Relaxed point defects in HfO2 (P21/c)

Each is one defect in a periodic cell, named by the atoms that it adds and removes. Nearby atoms may have rearranged, and its site needn't be the most stable one. Unless it was free, the lattice is the bulk crystal's, which may come from another functional.

V in place of one Hf atom (Hf23O48V, atomic moments summing to 0.9 μB), loosely relaxed in HSE06:
72
Lattice="5.9795 -5.1809 -5.2321 5.9795 5.1809 -5.2321 3.3849 0 10.4436" pbc="T T T"
O 8.497 0.897 -7.058
Hf 10.206 -0.231 -6.771
Hf 7.289 -2.817 -6.33
Hf 7.305 2.391 -6.309
O 9.002 -1.729 -5.996
O 10.853 1.268 -5.376
O 6.213 -1.251 -5.111
O 11.316 -1.259 -5.095
O 6.255 3.98 -5.063
O 7.992 -3.534 -4.405
O 8.061 1.698 -4.44
Hf 9.74 2.817 -4.16
Hf 9.771 -2.371 -4.136
Hf 6.871 0.216 -3.707
Hf 11.999 0.219 -3.705
O 8.568 -0.909 -3.404
O 5.379 -3.9 -2.779
O 10.427 1.333 -2.757
O 5.318 1.322 -2.742
O 5.774 -1.353 -2.5
O 10.895 -1.337 -2.498
O 5.768 3.83 -2.47
O 7.616 -4.299 -1.912
O 2.512 0.884 -1.819
O 7.627 0.881 -1.831
O 12.747 0.895 -1.841
Hf 4.216 -0.218 -1.539
Hf 9.331 -0.22 -1.535
Hf 14.47 -0.204 -1.517
Hf 6.433 -2.815 -1.112
Hf 6.441 2.374 -1.098
O 3.042 -1.709 -0.79
O 8.149 -1.719 -0.808
O 8.145 3.486 -0.799
O 4.868 1.26 -0.126
O 9.993 1.26 -0.136
O 5.348 -1.257 0.114
O 10.457 -1.256 0.114
O 7.209 -3.506 0.741
O 7.19 1.71 0.784
O 12.309 1.703 0.77
Hf 8.896 -2.374 1.067
Hf 8.897 2.819 1.081
Hf 6.01 0.223 1.512
Hf 11.123 0.225 1.522
V 0.997 0.294 1.563
O 2.5 -0.857 1.799
O 7.703 -0.896 1.814
O 12.813 -0.893 1.826
O 7.717 4.294 1.829
O 9.569 -3.846 2.468
O 4.44 1.33 2.478
O 9.556 1.336 2.48
O 4.858 -1.328 2.714
O 10.021 -1.332 2.726
O 10.032 3.854 2.732
O 6.754 0.882 3.393
Hf 3.34 -0.211 3.684
Hf 8.463 -0.214 3.691
Hf 5.574 -2.809 4.135
Hf 5.6 2.377 4.15
O 7.28 -1.706 4.423
O 7.309 3.488 4.442
O 9.13 -3.899 5.085
O 4.018 1.258 5.084
O 9.134 1.273 5.092
O 4.483 -1.255 5.342
O 6.341 1.719 6.013
Hf 8.054 -2.403 6.29
Hf 8.079 2.855 6.319
Hf 5.167 0.222 6.738
O 6.858 -0.893 7.036

V in place of one Hf atom (Hf23O48V, charge -1, atomic moments summing to 1.9 μB), loosely relaxed in HSE06:
72
Lattice="5.9795 -5.1809 -5.2321 5.9795 5.1809 -5.2321 3.3849 0 10.4436" pbc="T T T"
O 8.477 0.876 -7.043
Hf 10.217 -0.207 -6.775
Hf 7.316 -2.84 -6.283
Hf 7.298 2.391 -6.306
O 9.018 -1.716 -6.031
O 10.86 1.256 -5.35
O 6.214 -1.252 -5.103
O 11.328 -1.258 -5.114
O 6.217 3.929 -5.124
O 8.05 -3.474 -4.441
O 8.049 1.715 -4.434
Hf 9.725 -2.39 -4.158
Hf 9.744 2.834 -4.145
Hf 6.872 0.222 -3.706
Hf 11.984 0.215 -3.704
O 8.585 -0.867 -3.414
O 5.292 -3.856 -2.722
O 5.313 1.331 -2.744
O 10.424 1.342 -2.741
O 5.791 -1.339 -2.497
O 10.891 -1.328 -2.491
O 5.771 3.838 -2.496
O 7.623 -4.279 -1.869
O 2.519 0.871 -1.833
O 7.62 0.883 -1.824
O 12.739 0.886 -1.831
Hf 4.221 -0.224 -1.538
Hf 9.328 -0.217 -1.534
Hf 14.468 -0.209 -1.522
Hf 6.44 -2.832 -1.109
Hf 6.435 2.386 -1.1
O 3.051 -1.725 -0.808
O 8.152 -1.711 -0.802
O 8.149 3.48 -0.801
O 4.885 1.257 -0.136
O 9.989 1.258 -0.131
O 5.349 -1.253 0.115
O 10.46 -1.256 0.119
O 7.2 -3.488 0.773
O 7.193 1.714 0.784
O 12.296 1.713 0.784
Hf 8.901 -2.38 1.075
Hf 8.899 2.822 1.074
Hf 6.013 0.222 1.515
Hf 11.122 0.219 1.529
V 0.906 0.221 1.582
O 2.593 -0.867 1.803
O 7.716 -0.887 1.809
O 12.822 -0.881 1.806
O 7.715 4.296 1.822
O 9.569 -3.858 2.476
O 4.459 1.337 2.478
O 9.553 1.339 2.481
O 4.911 -1.327 2.726
O 10.022 -1.339 2.73
O 10.037 3.85 2.714
O 6.764 0.882 3.395
Hf 3.323 -0.206 3.654
Hf 8.47 -0.228 3.693
Hf 5.577 -2.805 4.138
Hf 5.586 2.373 4.138
O 7.287 -1.714 4.42
O 7.282 3.486 4.427
O 9.109 -3.911 5.098
O 4.016 1.262 5.089
O 9.128 1.255 5.09
O 4.485 -1.256 5.338
O 6.337 1.716 6.006
Hf 8.063 -2.412 6.303
Hf 8.068 2.848 6.301
Hf 5.165 0.219 6.733
O 6.867 -0.889 7.028

V in place of one Hf atom (Hf23O48V, charge -2, atomic moments summing to 2.7 μB), loosely relaxed in HSE06:
72
Lattice="5.9795 -5.1809 -5.2321 5.9795 5.1809 -5.2321 3.3849 0 10.4436" pbc="T T T"
O 8.457 0.862 -7.034
Hf 10.217 -0.204 -6.782
Hf 7.31 -2.85 -6.283
Hf 7.291 2.405 -6.307
O 9.02 -1.71 -6.04
O 10.87 1.236 -5.339
O 6.179 3.912 -5.186
O 11.33 -1.264 -5.111
O 6.217 -1.234 -5.107
O 8.028 -3.438 -4.447
O 8.042 1.732 -4.429
Hf 9.7 -2.395 -4.172
Hf 9.776 2.816 -4.145
Hf 6.87 0.226 -3.711
Hf 11.976 0.211 -3.706
O 8.591 -0.853 -3.417
O 5.311 1.319 -2.753
O 5.229 -3.822 -2.685
O 10.412 1.336 -2.735
O 5.812 -1.333 -2.504
O 10.884 -1.327 -2.489
O 5.741 3.789 -2.472
O 2.519 0.861 -1.836
O 7.616 0.878 -1.819
O 12.716 0.875 -1.837
O 7.662 -4.278 -1.73
Hf 4.224 -0.237 -1.549
Hf 9.328 -0.215 -1.532
Hf 14.467 -0.195 -1.537
Hf 6.44 -2.834 -1.109
Hf 6.424 2.37 -1.092
O 3.058 -1.735 -0.814
O 8.156 -1.706 -0.799
O 8.149 3.456 -0.804
O 4.877 1.244 -0.137
O 9.985 1.26 -0.127
O 5.361 -1.256 0.105
O 10.461 -1.249 0.122
O 7.177 -3.452 0.816
O 7.187 1.711 0.793
O 12.29 1.717 0.789
Hf 8.902 -2.378 1.074
Hf 8.896 2.819 1.07
Hf 6.008 0.214 1.52
Hf 11.12 0.222 1.534
V 0.956 0.135 1.709
O 2.711 -0.905 1.831
O 7.731 -0.87 1.806
O 12.819 -0.874 1.799
O 7.713 4.302 1.805
O 9.587 -3.873 2.429
O 4.459 1.334 2.476
O 9.548 1.344 2.48
O 4.989 -1.34 2.731
O 10.015 -1.346 2.73
O 10.044 3.849 2.691
O 6.771 0.898 3.389
Hf 3.341 -0.223 3.666
Hf 8.469 -0.227 3.697
Hf 5.587 -2.805 4.14
Hf 5.586 2.378 4.132
O 7.258 -1.674 4.43
O 7.255 3.508 4.422
O 8.994 -3.796 4.937
O 4.04 1.268 5.087
O 9.124 1.26 5.089
O 4.477 -1.254 5.331
O 6.351 1.715 5.998
Hf 8.083 -2.431 6.297
Hf 8.068 2.859 6.285
Hf 5.179 0.217 6.721
O 6.877 -0.896 7.026

V in place of one Hf atom (Hf23O48V, charge -3), loosely relaxed in HSE06:
72
Lattice="5.9795 -5.1809 -5.2321 5.9795 5.1809 -5.2321 3.3849 0 10.4436" pbc="T T T"
O 8.431 0.819 -7.012
Hf 10.242 -0.209 -6.78
Hf 7.344 -2.877 -6.258
Hf 7.293 2.382 -6.318
O 9.032 -1.714 -6.033
O 10.877 1.234 -5.293
O 6.232 3.842 -5.224
O 6.237 -1.252 -5.105
O 11.364 -1.26 -5.108
O 8.082 -3.417 -4.454
O 8.047 1.722 -4.429
Hf 9.721 -2.379 -4.178
Hf 4.734 -2.464 -4.128
Hf 9.748 2.844 -4.135
V 6.696 -4.889 -3.682
Hf 6.872 0.221 -3.717
Hf 11.981 0.222 -3.69
O 8.607 -0.843 -3.411
O 5.327 1.319 -2.754
O 10.421 1.35 -2.717
O 5.072 -3.789 -2.577
O 5.834 -1.318 -2.493
O 10.902 -1.315 -2.473
O 5.754 3.784 -2.485
O 2.549 0.857 -1.851
O 7.595 -4.272 -1.801
O 7.631 0.888 -1.823
O 12.742 0.896 -1.837
Hf 4.24 -0.247 -1.554
Hf 9.331 -0.216 -1.525
Hf 14.49 -0.21 -1.529
Hf 6.427 -2.841 -1.108
Hf 6.425 2.375 -1.106
O 3.068 -1.75 -0.824
O 8.157 -1.704 -0.794
O 8.146 3.473 -0.803
O 4.893 1.248 -0.144
O 9.984 1.261 -0.128
O 10.459 -1.253 0.129
O 5.351 -1.247 0.119
O 7.206 -3.48 0.8
O 7.199 1.705 0.785
O 12.292 1.697 0.789
Hf 8.912 -2.388 1.081
Hf 8.907 2.825 1.063
Hf 6.014 0.221 1.52
Hf 11.125 0.213 1.552
O 2.635 -0.878 1.8
O 7.719 -0.888 1.809
O 12.786 -0.901 1.831
O 7.719 4.288 1.824
O 9.599 -3.891 2.443
O 4.466 1.344 2.472
O 9.539 1.343 2.477
O 10.004 -1.363 2.733
O 4.951 -1.325 2.728
O 10.064 3.844 2.676
O 6.779 0.901 3.388
Hf 3.279 -0.199 3.604
Hf 8.478 -0.246 3.706
Hf 5.587 -2.798 4.15
Hf 5.595 2.374 4.143
O 7.267 -1.681 4.431
O 7.253 3.533 4.441
O 9.003 -3.826 4.985
O 9.128 1.232 5.088
O 4.029 1.272 5.076
O 4.484 -1.257 5.327
O 6.357 1.719 5.993
Hf 8.104 2.9 6.291
Hf 5.198 0.212 6.708
O 6.895 -0.895 7.022
